Relaxed structures from a DFT study of one Mn atom on free-standing monolayer h-BN with a single B vacancy, at 6% biaxial tension

They can include metastable forms and reference structures, such as a clean host or a free molecule. Learned potentials proposed many of the starting structures, and made any amorphous part.

A slab (B35MnN36, net moment 2 μB), relaxed in r2SCAN+rVV10:
72
Lattice="15.8962 0 0 -7.9481 13.7665 0 0 0 14" pbc="T T F"
B 5.33 0.006 0.009
B 7.945 0 0.009
N 5.32 1.537 0.012
N 7.956 1.528 0.01
N 10.597 1.522 0.015
N 13.26 1.521 0.031
N 2.682 1.565 0.025
B 3.998 2.312 0.015
B 6.637 2.298 0.011
B 9.28 2.292 0.012
B 11.933 2.287 0.022
B -1.309 2.415 0.027
B 1.383 2.448 0.028
N 3.996 3.847 0.01
N 6.638 3.824 0.011
N 9.281 3.819 0.013
N 11.928 3.828 0.015
N -1.335 3.912 0.008
N 1.374 3.938 0.005
B -2.66 4.629 0.009
B 2.685 4.648 0.005
B 5.314 4.593 0.009
B 7.958 4.583 0.011
B 10.603 4.583 0.012
B 0.015 4.658 0.006
N -2.655 6.143 0.008
N 5.305 6.114 0.008
N 7.955 6.106 0.011
N 10.602 6.112 0.011
N 0.002 6.16 0.005
N 2.662 6.151 0.005
B -3.976 6.885 0.009
B -1.33 6.906 0.006
B 1.328 6.906 0.005
B 3.977 6.881 0.006
B 6.627 6.867 0.01
B 9.276 6.869 0.011
N -3.969 8.404 0.009
N -1.33 8.423 0.007
N 1.313 8.419 0.006
N 3.952 8.385 0.006
N 6.614 8.382 0.01
N 9.277 8.39 0.012
B 5.264 9.116 0.006
B 7.944 9.148 0.015
B 10.607 9.148 0.01
B -2.651 9.177 0.008
B -0.01 9.182 0.006
B 2.63 9.162 0.005
N 5.224 10.606 0.006
N -5.27 10.662 0.011
N -2.642 10.703 0.008
N -0.012 10.705 0.007
N 2.613 10.684 0.006
N 7.933 10.662 0.026
B 6.518 11.345 0.029
B -6.583 11.407 0.025
B 3.92 11.424 0.007
B -3.953 11.459 0.009
B -1.325 11.473 0.007
B 1.301 11.464 0.006
N -3.92 12.999 0.01
N -1.315 13.001 0.008
N 1.3 12.993 0.008
N 3.891 12.966 0.008
B 5.2 13.692 0.028
B -5.222 13.764 0.024
B 2.608 13.754 0.009
N 0.063 1.853 0.068
N 6.372 12.785 0.069
N -6.442 12.898 0.054
Mn 15.816 0.045 0.346
